Relaxed structures from a DFT study of Cl on O's site in amorphous InGaZnO4 of low density (5.24 g/cm³)

They can include metastable forms and reference structures, such as a clean host or a free molecule. Learned potentials proposed many of the starting structures, and made any amorphous part.

A periodic cell (1 Cl, 24 Ga, 24 In, 95 O and 24 Zn atoms, charge +1), relaxed in r2SCAN:
168
Lattice="13.4899 0 0 0 13.4899 0 0 0 13.4899" pbc="T T T"
O 11.664 8.296 0.038
In 4.895 2.8 0.077
Ga 0.117 4.151 0.062
O 10.087 11.208 0.307
O 5.595 0.756 0.502
O 9.398 2.68 0.578
O 7.189 10.51 0.636
Zn 8.214 12.144 0.55
In 7.585 1.681 0.808
O 2.999 2.166 0.859
O 7.948 5.559 0.934
Ga 7.64 7.368 0.853
O 0.588 9.099 1.335
In 3.811 0.177 1.538
O 8.784 0.152 1.547
O 2.627 6.564 1.487
O 10.786 4.82 1.586
Zn 0.773 6.118 1.636
O 6.26 3.125 1.672
Ga 12.427 8.414 1.731
Zn 10.742 0.403 1.814
O 0.65 4.082 1.806
O 3.28 10.395 1.789
Zn 2.402 8.632 1.927
Ga 10.073 3.22 2.211
Ga 10.414 10.948 2.163
Ga 7.347 10.024 2.361
O 7.626 8.13 2.524
O 11.367 2.043 2.677
In 1.842 2.678 2.73
In 7.073 4.702 2.737
O 5.565 6.228 2.698
O 12.815 6.858 2.653
O 11.178 9.348 2.673
O 11.358 12.329 2.845
O 2.432 0.682 3.006
Ga 11.411 5.735 3.031
O 8.889 10.544 3.12
In 3.58 5.799 3.245
O 5.757 9.841 3.234
O 8.651 3.362 3.295
Ga 4.177 10.841 3.325
O 4.564 12.663 3.297
Ga 5.609 7.958 3.406
O 3.635 7.967 3.464
O 3.382 3.761 3.583
Zn 9.585 8.604 3.636
Ga 12.226 2.646 4.212
O 10.36 6.823 4.155
O 0.524 2.225 4.284
O 11.877 4.475 4.324
Ga 3.559 0.328 4.411
Zn 11.945 11.812 4.542
O 7.429 5.326 4.723
O 3.338 10.43 4.88
Zn 8.805 3.775 5.105
O 4.401 1.706 5.27
O 5.699 7.936 5.284
Zn 3.422 8.557 5.321
O 3.825 5.561 5.377
O 11.785 1.377 5.487
Ga 3.909 3.528 5.452
Zn 8.831 6.533 5.511
O 8.727 8.736 5.519
O 0.1 12.181 5.501
In 0.39 0.722 5.746
O 11.401 10.593 5.928
Zn 2.069 11.472 5.859
In 11.704 5.999 5.985
O 2.671 13.321 5.956
In 5.79 5.858 6.061
O 9.882 4.993 6.235
O 5.575 3.822 6.436
Ga 7.06 8.588 6.374
O 8.868 2.584 6.621
Ga 10.228 9.349 6.564
O 2.481 3.643 6.652
Zn 2.062 5.65 6.668
O 2.527 7.66 6.687
O 0.042 5.773 6.794
Zn 10.495 1.385 6.851
Zn 4.206 0.777 7.006
O 7.444 6.825 7.029
O 10.975 7.738 7.033
Zn 13.051 10.93 7.065
O 1.426 10.441 7.318
In 6.957 2.656 7.419
O 6.072 0.786 7.633
O 0.48 1.517 7.6
O 6.426 9.566 7.741
Ga 9.771 4.105 7.873
Ga 1.768 8.774 7.916
Ga 1.915 2.591 8.019
O 9.553 10.113 8.108
O 10.142 0.054 8.158
O 10.979 2.742 8.432
Zn 10.533 11.762 8.367
O 3.275 1.427 8.568
O 7.968 4.232 8.614
Zn 13.444 6.387 8.594
O 5.171 6.677 8.582
O 2.084 5.718 8.732
O 0.208 8.297 8.741
O 10.669 5.49 8.757
O 12.294 11.162 8.811
Zn 10.469 7.425 8.892
Zn 5.065 8.833 8.943
Zn 12.881 2.218 9.042
In 7.183 6.26 9.076
Ga 6.822 0.099 9.152
O 3.132 8.548 9.343
In 7.911 9.712 9.316
Ga 3.519 6.628 9.35
O 7.595 11.986 9.494
O 7.997 1.495 9.606
O 1.108 3.103 9.589
O 8.657 7.631 9.608
Cl 5.198 3.661 9.672
In 10.178 1.224 9.897
Ga 4.233 1.636 10.066
In 12.7 9.647 10.074
O 5.371 0.234 10.338
Zn 11.242 4.584 10.307
O 13.017 5.594 10.373
O 6.309 8.81 10.396
O 12.166 1.274 10.579
In 7.842 3.323 10.639
In 1.484 4.842 10.62
O 11.122 8.31 10.647
O 9.912 3.198 11.052
O 7.566 5.476 11.074
Ga 8.439 12.129 11.118
O 10.11 12.856 11.124
O 2.992 6.36 11.162
Zn 2.213 8.349 11.175
Zn 9.025 6.867 11.389
O 8.6 10.293 11.364
O 0.353 8.542 11.503
O 3.773 1.926 11.791
O 10.58 5.805 11.886
In 12.394 7.005 11.946
O 12.065 10.727 12.005
O 5.185 10.893 12.175
Ga 12.512 1.427 12.341
In 6.665 9.387 12.342
O 1.557 10.94 12.306
In 5.413 12.954 12.286
O 1.551 3.811 12.427
In 10.263 9.408 12.44
O 7.514 13.013 12.409
O 6.869 3.005 12.49
Ga 11.157 12.238 12.53
Zn 1.463 12.723 12.508
O 0.835 0.951 12.555
Ga 2.198 2.146 12.658
O 12.227 3.146 12.931
In 6.62 5.15 12.875
O 8.594 8.091 12.915
O 3.136 8.574 12.872
In 10.324 4.134 13.017
Zn 0.179 9.788 13.044
O 4.635 4.824 13.171
In 3.843 6.699 13.201
In 3.431 10.591 13.22
O 3.381 12.786 13.215
O 0.006 5.943 13.323
O 6.007 7.444 13.33
O 11.73 0.188 13.466

A periodic cell (1 Cl, 24 Ga, 24 In, 95 O and 24 Zn atoms, charge +1), relaxed in HSE06:
168
Lattice="13.4899 0 0 0 13.4899 0 0 0 13.4899" pbc="T T T"
Ga 0.111 4.137 0.045
O 11.648 8.289 0.038
In 4.907 2.817 0.059
O 10.096 11.209 0.322
O 5.603 0.772 0.486
Zn 8.223 12.157 0.545
O 9.374 2.698 0.57
O 7.226 10.504 0.65
In 7.576 1.697 0.847
O 3.017 2.186 0.845
Ga 7.623 7.377 0.835
O 7.913 5.569 0.912
O 0.573 9.106 1.333
In 3.834 0.206 1.531
O 8.778 0.169 1.55
O 2.626 6.558 1.492
O 10.769 4.817 1.591
Zn 0.772 6.095 1.613
O 6.244 3.118 1.68
Ga 12.424 8.406 1.723
Zn 10.751 0.387 1.826
O 0.659 4.061 1.779
O 3.268 10.401 1.8
Zn 2.391 8.638 1.925
Ga 10.065 3.213 2.199
Ga 10.414 10.934 2.171
Ga 7.353 10.018 2.371
O 7.598 8.126 2.507
O 12.817 6.847 2.631
O 11.35 2.041 2.681
In 1.843 2.682 2.727
In 7.085 4.699 2.702
O 5.568 6.213 2.73
O 11.182 9.339 2.671
O 11.352 12.309 2.861
O 2.469 0.712 2.993
Ga 11.423 5.724 3.025
O 8.895 10.522 3.133
In 3.583 5.803 3.238
O 5.752 9.849 3.216
O 8.639 3.343 3.273
Ga 4.179 10.852 3.321
O 4.567 12.673 3.281
Ga 5.61 7.966 3.388
O 3.641 7.962 3.454
O 3.346 3.781 3.594
Zn 9.607 8.598 3.654
Ga 12.226 2.64 4.203
O 10.395 6.815 4.165
O 0.515 2.192 4.258
O 11.892 4.469 4.315
Ga 3.578 0.34 4.405
Zn 11.96 11.782 4.551
O 7.48 5.329 4.671
O 3.341 10.431 4.869
Zn 8.813 3.761 5.083
O 4.398 1.719 5.279
O 5.726 7.933 5.257
Zn 3.412 8.556 5.306
Ga 3.901 3.539 5.45
O 3.843 5.573 5.361
O 11.783 1.392 5.493
Zn 8.859 6.525 5.526
O 8.736 8.707 5.538
O 0.105 12.189 5.511
In 0.366 0.721 5.739
In 5.832 5.84 5.929
O 11.416 10.565 5.94
Zn 2.091 11.476 5.871
O 2.704 13.313 5.942
In 11.708 5.989 5.972
O 9.9 4.969 6.231
O 5.593 3.836 6.391
Ga 7.061 8.564 6.38
O 8.841 2.574 6.603
Ga 10.237 9.333 6.579
O 2.493 3.665 6.662
Zn 2.065 5.671 6.686
O 2.522 7.679 6.69
Zn 10.471 1.378 6.845
O 0.03 5.787 6.793
Zn 4.207 0.761 7.009
O 7.406 6.782 7.011
O 10.962 7.712 7.037
Zn 13.072 10.923 7.082
O 1.45 10.45 7.33
In 6.936 2.663 7.389
O 0.501 1.509 7.581
O 6.079 0.803 7.655
O 6.438 9.542 7.74
Ga 9.758 4.084 7.868
Ga 1.783 8.787 7.936
Ga 1.92 2.595 8.01
O 9.552 10.104 8.109
O 10.159 0.049 8.165
O 10.967 2.731 8.425
Zn 10.54 11.751 8.361
O 3.276 1.434 8.568
O 7.954 4.192 8.606
Zn 13.456 6.417 8.59
O 5.185 6.719 8.742
O 0.209 8.323 8.739
O 10.594 5.478 8.779
O 2.089 5.743 8.753
O 12.296 11.145 8.822
Zn 10.427 7.411 8.892
Zn 12.885 2.193 9.023
In 7.187 6.211 9.05
Zn 5.081 8.827 8.981
Ga 6.831 0.107 9.169
In 7.911 9.728 9.315
Ga 3.509 6.645 9.411
O 3.12 8.558 9.371
O 7.612 11.996 9.491
O 1.089 3.13 9.552
O 8.607 7.626 9.595
O 8.017 1.468 9.666
Cl 5.212 3.638 9.65
In 10.186 1.218 9.897
Ga 4.237 1.627 10.063
In 12.676 9.631 10.079
O 5.367 0.223 10.344
Zn 11.222 4.601 10.312
O 13.001 5.612 10.366
O 6.312 8.952 10.425
O 12.165 1.281 10.577
In 7.85 3.306 10.649
In 1.453 4.846 10.608
O 11.104 8.3 10.651
O 9.911 3.196 11.055
O 7.571 5.458 11.054
Ga 8.453 12.131 11.112
O 10.112 12.872 11.146
O 2.945 6.36 11.199
Zn 2.196 8.37 11.205
Zn 9.014 6.868 11.378
O 8.635 10.303 11.363
O 0.326 8.544 11.506
O 3.774 1.947 11.778
O 10.571 5.8 11.902
In 12.377 7.005 11.952
O 12.05 10.721 12.008
Ga 12.522 1.415 12.337
O 1.57 10.943 12.318
O 5.183 10.908 12.254
In 5.417 12.954 12.29
O 1.525 3.799 12.396
In 6.678 9.423 12.365
In 10.261 9.408 12.445
O 7.506 12.983 12.401
O 0.848 0.958 12.54
O 6.86 3.031 12.49
Ga 11.155 12.233 12.538
Zn 1.494 12.733 12.507
Ga 2.207 2.155 12.656
In 6.611 5.172 12.838
O 12.219 3.126 12.939
O 8.589 8.095 12.908
O 3.133 8.578 12.897
In 10.332 4.121 13.011
Zn 0.174 9.802 13.04
O 4.644 4.842 13.173
In 3.832 6.703 13.204
In 3.424 10.596 13.245
O 3.39 12.798 13.232
O 13.472 5.924 13.312
O 6 7.455 13.311
O 11.752 0.174 13.465

A periodic cell (1 Cl, 24 Ga, 24 In, 95 O and 24 Zn atoms, charge -1), relaxed in r2SCAN:
168
Lattice="13.4899 0 0 0 13.4899 0 0 0 13.4899" pbc="T T T"
In 5.052 3.15 0.021
O 11.693 8.325 0.052
O 10.107 11.254 0.279
O 5.643 0.77 0.505
O 9.443 2.708 0.5
O 7.156 10.655 0.586
Zn 8.245 12.223 0.55
In 7.605 1.697 0.675
Ga 7.657 7.28 0.692
O 8.179 5.551 0.848
O 3.131 2.344 0.875
O 0.542 9.148 1.413
O 8.857 0.225 1.506
In 3.921 0.321 1.542
O 10.973 4.801 1.506
O 6.334 3.111 1.705
O 0.52 3.925 1.737
Zn 10.811 0.365 1.789
O 2.321 6.412 1.796
Ga 12.404 8.424 1.771
Zn 2.41 8.545 1.82
O 3.252 10.343 1.799
Zn 0.505 5.864 2.026
Ga 10.238 3.163 2.082
Ga 10.383 10.942 2.133
Ga 7.324 10.015 2.251
O 7.652 8.131 2.389
In 7.206 4.738 2.616
O 5.653 6.206 2.649
O 11.469 1.992 2.661
In 1.856 2.68 2.718
O 11.095 9.328 2.674
O 12.628 6.887 2.779
O 11.398 12.279 2.819
O 2.458 0.699 2.966
O 8.826 10.611 3.038
Ga 11.211 5.718 3.056
O 8.942 3.631 3.233
O 5.772 9.833 3.186
In 3.693 5.762 3.269
Ga 5.666 7.941 3.339
Ga 4.176 10.813 3.299
O 4.55 12.642 3.298
O 3.713 7.929 3.408
O 3.378 3.738 3.6
Zn 9.464 8.608 3.597
Ga 12.237 2.658 4.227
O 10.188 6.789 4.157
O 0.53 2.207 4.279
O 11.948 4.514 4.301
Ga 3.546 0.296 4.403
Zn 12.004 11.703 4.488
O 7.369 5.156 4.727
O 3.357 10.377 4.869
Zn 8.737 3.631 5.087
O 5.79 7.889 5.217
Zn 3.378 8.485 5.248
O 4.378 1.675 5.273
O 3.848 5.528 5.391
O 11.773 1.41 5.508
Ga 3.915 3.507 5.471
Zn 8.806 6.316 5.452
O 8.763 8.926 5.46
O 0.137 12.125 5.464
In 0.366 0.671 5.705
O 11.489 10.522 5.899
Zn 2.113 11.405 5.892
O 2.665 13.272 5.948
In 11.738 5.936 5.996
In 5.784 5.852 6.131
O 9.951 4.853 6.263
Ga 7.136 8.585 6.286
O 8.726 2.336 6.434
O 5.553 3.789 6.497
Ga 10.255 9.341 6.536
O 2.412 3.572 6.592
O 2.44 7.608 6.602
Zn 10.405 1.381 6.827
Zn 2.115 5.613 6.804
O 7.618 6.839 6.913
Zn 4.184 0.759 7.011
O 0.023 5.698 6.953
O 11.003 7.71 7.015
Zn 13.102 10.861 7.044
O 1.46 10.34 7.336
In 6.969 2.611 7.442
O 6.023 0.742 7.642
O 0.454 1.401 7.583
O 6.479 9.542 7.668
Ga 1.864 2.529 7.971
Ga 9.867 4.221 7.993
Ga 1.798 8.65 7.951
O 9.641 10.12 8.114
O 10.175 0.083 8.211
O 5.291 6.684 8.278
O 10.908 2.739 8.406
Zn 10.591 11.796 8.401
O 3.235 1.413 8.578
O 8.053 4.26 8.573
O 2.54 5.491 8.747
Zn 13.043 6.412 8.655
O 10.842 5.558 8.848
O 0.216 8.229 8.793
Zn 5.109 8.766 8.846
O 12.361 11.182 8.788
In 7.257 6.269 8.948
Zn 10.486 7.517 8.907
Zn 12.787 2.116 8.964
Ga 6.767 0.125 9.185
O 3.19 8.449 9.344
In 7.923 9.762 9.251
O 0.973 3.048 9.498
O 8.67 7.678 9.55
O 7.595 12.023 9.467
O 7.911 1.579 9.565
Cl 5.257 3.587 9.576
Ga 3.811 6.508 9.572
In 10.075 1.323 9.929
Ga 4.188 1.622 10.085
In 12.756 9.693 10.084
O 5.302 0.202 10.359
In 1.398 4.793 10.401
O 6.321 8.881 10.355
Zn 11.197 4.597 10.541
O 12.96 5.607 10.476
O 12.089 1.306 10.576
O 11.181 8.358 10.63
In 7.697 3.441 10.709
O 7.395 5.605 11.032
O 9.763 3.327 11.072
Ga 8.445 12.159 11.089
O 10.091 12.926 11.129
O 2.437 6.406 11.192
Zn 2.237 8.379 11.189
O 8.63 10.329 11.309
Zn 8.911 6.929 11.356
O 0.363 8.645 11.546
O 3.76 2.072 11.771
In 5.44 6.412 11.755
O 10.53 5.946 11.929
In 12.45 7.058 12
O 12.059 10.785 11.986
O 5.088 10.9 12.151
Ga 12.501 1.563 12.323
In 6.709 9.546 12.304
In 5.383 12.969 12.333
O 6.829 2.76 12.436
O 1.565 3.98 12.434
In 10.306 9.444 12.404
O 1.517 11.054 12.411
O 7.494 13.003 12.376
Ga 11.173 12.308 12.507
O 0.859 1.112 12.602
Zn 1.508 12.859 12.647
Ga 2.248 2.308 12.729
O 12.143 3.322 12.712
O 8.682 8.158 12.874
O 4.42 5.098 13.126
O 2.947 8.396 13.073
Zn 0.18 9.844 13.112
In 9.757 4.534 13.166
In 2.593 6.168 13.236
In 3.382 10.509 13.24
O 6.102 7.732 13.274
O 3.392 12.805 13.297
O 11.781 0.252 13.438
O 0.216 6.061 13.431
Ga 13.486 4.219 13.481

A periodic cell (1 Cl, 24 Ga, 24 In, 95 O and 24 Zn atoms, charge -1), relaxed in HSE06:
168
Lattice="13.4899 0 0 0 13.4899 0 0 0 13.4899" pbc="T T T"
In 5.046 3.168 0.004
O 11.696 8.32 0.044
O 10.109 11.254 0.286
O 5.665 0.744 0.511
O 9.417 2.74 0.498
Zn 8.238 12.233 0.541
O 7.175 10.64 0.585
In 7.59 1.72 0.694
Ga 7.66 7.297 0.686
O 3.148 2.35 0.86
O 8.164 5.565 0.858
O 0.526 9.16 1.418
O 8.849 0.245 1.489
In 3.942 0.336 1.538
O 10.928 4.8 1.546
O 6.307 3.128 1.69
O 0.541 3.918 1.722
Zn 10.811 0.357 1.793
O 2.335 6.41 1.786
Ga 12.396 8.423 1.764
Zn 2.397 8.556 1.814
O 3.254 10.345 1.799
Zn 0.516 5.862 1.996
Ga 10.199 3.158 2.095
Ga 10.373 10.937 2.138
Ga 7.323 10.011 2.252
O 7.657 8.136 2.38
In 7.187 4.741 2.608
O 11.434 1.997 2.673
In 1.861 2.684 2.719
O 5.644 6.215 2.651
O 11.081 9.319 2.658
O 12.636 6.881 2.756
O 11.389 12.266 2.829
O 2.499 0.729 2.96
O 8.818 10.616 3.039
Ga 11.232 5.721 3.075
O 8.871 3.567 3.223
O 5.763 9.828 3.169
In 3.694 5.767 3.27
Ga 5.652 7.945 3.35
Ga 4.177 10.822 3.295
O 4.553 12.647 3.29
O 3.703 7.922 3.415
O 3.35 3.76 3.611
Zn 9.462 8.601 3.6
Ga 12.23 2.655 4.22
O 10.206 6.78 4.174
O 0.516 2.18 4.253
O 11.947 4.51 4.315
Ga 3.572 0.312 4.4
Zn 12.017 11.692 4.495
O 7.366 5.16 4.709
O 3.342 10.381 4.851
Zn 8.7 3.616 5.08
O 5.828 7.881 5.208
Zn 3.315 8.495 5.229
O 4.385 1.694 5.279
O 3.871 5.535 5.381
O 11.768 1.426 5.516
Ga 3.919 3.523 5.477
Zn 8.808 6.296 5.452
O 8.782 8.922 5.469
O 0.141 12.149 5.475
In 0.335 0.686 5.707
O 11.511 10.503 5.907
Zn 2.131 11.423 5.903
O 2.709 13.27 5.94
In 11.72 5.918 6.016
In 5.794 5.859 6.119
O 9.945 4.831 6.269
Ga 7.156 8.576 6.287
O 8.689 2.315 6.422
O 5.565 3.806 6.498
Ga 10.271 9.332 6.544
O 2.421 3.587 6.598
O 2.408 7.613 6.597
Zn 10.376 1.378 6.825
Zn 2.1 5.616 6.82
O 7.62 6.825 6.911
Zn 4.188 0.749 7.014
O -0.001 5.701 6.957
O 11.004 7.697 7.026
Zn 13.121 10.864 7.057
O 1.482 10.345 7.337
In 6.955 2.613 7.441
O 0.475 1.402 7.574
O 6.026 0.753 7.663
O 6.499 9.539 7.658
Ga 1.871 2.539 7.971
Ga 9.858 4.209 8.002
Ga 1.805 8.658 7.959
O 9.643 10.114 8.114
O 10.19 0.08 8.218
O 5.305 6.688 8.279
O 10.9 2.731 8.4
Zn 10.6 11.791 8.401
O 3.241 1.429 8.58
O 8.046 4.243 8.571
Zn 13.054 6.432 8.657
O 2.541 5.504 8.764
O 0.221 8.249 8.795
Zn 5.125 8.77 8.849
O 12.367 11.168 8.799
O 10.817 5.547 8.86
In 7.255 6.242 8.94
Zn 10.457 7.501 8.912
Zn 12.794 2.105 8.959
Ga 6.775 0.125 9.198
In 7.927 9.768 9.244
O 3.195 8.447 9.339
O 0.962 3.081 9.471
O 8.64 7.669 9.545
O 7.609 12.026 9.46
O 7.921 1.566 9.593
Cl 5.274 3.575 9.577
Ga 3.823 6.513 9.573
In 10.082 1.321 9.927
Ga 4.201 1.616 10.083
In 12.736 9.68 10.088
O 5.303 0.192 10.365
In 1.394 4.803 10.405
O 6.325 8.953 10.352
O 12.96 5.619 10.475
O 12.088 1.311 10.577
Zn 11.183 4.601 10.553
O 11.175 8.347 10.634
In 7.706 3.423 10.723
O 7.395 5.588 11.022
O 9.759 3.315 11.064
Ga 8.455 12.148 11.081
O 10.089 12.931 11.14
O 2.43 6.404 11.205
Zn 2.225 8.372 11.19
O 8.644 10.323 11.305
Zn 8.902 6.926 11.352
O 0.35 8.645 11.541
In 5.45 6.401 11.741
O 3.766 2.075 11.76
O 10.525 5.937 11.945
In 12.449 7.054 12.002
O 12.042 10.779 11.986
O 5.083 10.903 12.189
Ga 12.509 1.554 12.321
In 6.708 9.562 12.301
In 5.387 12.963 12.336
O 6.818 2.759 12.442
O 1.575 3.966 12.412
In 10.307 9.44 12.408
O 1.531 11.052 12.419
O 7.484 12.966 12.358
Ga 11.165 12.304 12.511
O 0.87 1.109 12.59
Zn 1.533 12.86 12.646
Ga 2.258 2.302 12.721
O 12.164 3.306 12.726
O 8.703 8.15 12.874
O 4.428 5.11 13.119
O 2.939 8.404 13.081
Zn 0.181 9.847 13.104
In 9.746 4.566 13.202
In 2.619 6.19 13.235
O 6.124 7.733 13.234
In 3.379 10.513 13.251
O 3.404 12.815 13.309
O 11.794 0.241 13.433
O 0.218 6.047 13.416
Ga 0.023 4.206 13.464

A periodic cell (24 Ga, 24 In, 96 O and 24 Zn atoms), relaxed in r2SCAN:
168
Lattice="13.4899 0 0 0 13.4899 0 0 0 13.4899" pbc="T T T"
In 4.906 2.942 0.134
O 10.121 11.291 0.278
O 5.588 0.846 0.472
O 9.426 2.682 0.58
O 7.222 10.525 0.63
Zn 8.19 12.187 0.564
In 7.561 1.764 0.841
O 2.986 2.208 0.85
O 8.006 5.571 0.908
Ga 7.968 7.429 0.869
In 3.861 0.228 1.533
O 8.769 0.21 1.529
O 0.672 9.135 1.46
O 10.82 4.856 1.565
O 2.506 6.526 1.607
O 3.405 10.289 1.747
Zn 10.732 0.439 1.777
O 6.244 3.136 1.799
O 0.58 4.048 1.755
Zn 0.676 6.038 1.814
Ga 12.485 8.494 1.778
Zn 2.426 8.604 2.052
Ga 10.412 11.013 2.142
Ga 10.113 3.248 2.196
Ga 7.415 10 2.344
O 7.927 8.171 2.54
O 11.149 9.385 2.632
O 11.364 2.052 2.699
In 1.835 2.673 2.701
In 7.131 4.764 2.728
O 5.642 6.298 2.712
O 12.737 6.899 2.678
O 11.39 12.381 2.812
O 2.503 0.699 3.021
Ga 11.346 5.756 3.055
O 8.885 10.703 3.11
In 3.67 5.755 3.218
O 5.824 9.792 3.233
O 8.728 3.463 3.306
Ga 4.237 10.823 3.294
O 4.603 12.645 3.281
O 3.392 3.742 3.525
O 3.619 7.921 3.525
Ga 5.554 7.966 3.484
Zn 9.601 8.658 3.655
O 0.497 2.179 4.206
Ga 12.221 2.663 4.23
O 10.365 6.846 4.215
O 11.921 4.511 4.318
Ga 3.633 0.329 4.425
Zn 11.971 11.912 4.526
O 7.416 5.288 4.775
O 3.346 10.407 4.827
Zn 8.782 3.767 5.147
O 4.46 1.729 5.261
O 3.921 5.507 5.341
O 5.703 7.918 5.34
Ga 3.903 3.525 5.43
Zn 3.331 8.554 5.359
Zn 8.831 6.526 5.509
O 8.734 8.821 5.522
O 0.121 12.261 5.487
O 11.809 1.461 5.571
In 0.457 0.796 5.782
Zn 2.097 11.495 5.834
O 11.387 10.646 5.871
In 11.728 6.026 5.977
O 2.746 13.324 5.976
In 5.816 5.838 6.165
O 9.92 5.006 6.253
O 2.303 3.567 6.385
Ga 7.077 8.605 6.383
O 5.507 3.824 6.628
Ga 10.218 9.429 6.572
O 8.857 2.614 6.667
Zn 2.095 5.581 6.715
O 2.473 7.536 6.665
Zn 10.482 1.434 6.901
O 0.034 5.729 6.894
O 7.527 6.855 7.023
O 11.017 7.816 7.024
Zn 13.045 10.892 6.978
Zn 4.189 0.9 7.058
O 1.371 10.288 7.096
In 6.969 2.691 7.537
O 6.072 0.799 7.621
O 0.607 1.558 7.629
O 6.378 9.454 7.797
Ga 9.805 4.182 7.911
Ga 1.791 8.709 7.906
Ga 1.957 2.832 8.064
O 9.539 10.193 8.125
O 10.126 0.121 8.228
Zn 10.57 11.829 8.432
O 10.967 2.817 8.509
O 3.438 1.811 8.587
O 2.649 4.85 8.643
O 5.274 6.468 8.619
Zn 13.057 6.45 8.582
O 8.026 4.34 8.651
O 10.826 5.588 8.741
O 0.198 8.26 8.719
O 12.333 11.163 8.745
Zn 10.519 7.551 8.891
Zn 12.873 2.078 9.018
Zn 4.968 8.584 9.02
In 7.306 6.36 9.097
Ga 6.753 0.159 9.185
O 3.096 8.823 9.245
In 7.853 9.753 9.311
Ga 4.224 5.246 9.499
O 7.501 12.032 9.531
O 7.883 1.643 9.572
O 8.756 7.717 9.643
O 0.966 3.019 9.661
In 10.063 1.343 9.949
O 5.343 3.736 9.881
Ga 4.444 2.086 10.078
In 12.81 9.701 10.059
Zn 11.231 4.581 10.32
O 5.36 0.479 10.382
O 13.046 5.638 10.376
O 6.321 8.724 10.401
In 1.449 4.811 10.462
O 12.076 1.269 10.592
O 11.237 8.356 10.639
In 7.61 3.47 10.671
Zn 2.392 8.333 10.922
O 3.12 6.065 10.956
O 9.761 3.298 11.054
O 7.556 5.621 11.133
Ga 8.379 12.134 11.142
O 10.016 12.935 11.129
Zn 9.119 6.912 11.415
O 0.508 8.564 11.436
O 8.563 10.296 11.369
O 3.828 2.177 11.798
O 10.7 5.834 11.89
In 12.507 7.064 11.934
O 12.046 10.847 11.881
O 5.141 10.917 12.147
Ga 12.53 1.519 12.318
In 6.633 9.428 12.337
In 5.344 13.014 12.25
O 1.631 3.952 12.425
In 10.38 9.511 12.389
O 7.442 13.015 12.419
O 0.86 1.043 12.531
O 1.507 10.993 12.46
Ga 11.152 12.341 12.478
Ga 2.23 2.243 12.625
O 6.819 3.231 12.598
Zn 1.48 12.792 12.624
O 3.162 8.401 12.711
O 12.228 3.284 12.809
In 6.474 5.508 12.912
In 10.217 4.195 12.998
O 9.013 8.058 12.989
In 3.047 6.349 13.074
Zn 0.246 9.682 13.068
In 3.407 10.472 13.175
O 3.395 12.784 13.242
O 0.29 6.074 13.295
O 11.741 0.277 13.44
O 4.564 4.997 13.419
O 6.357 7.621 13.411
Ga 0.132 4.244 13.48
O 11.951 8.5 13.473
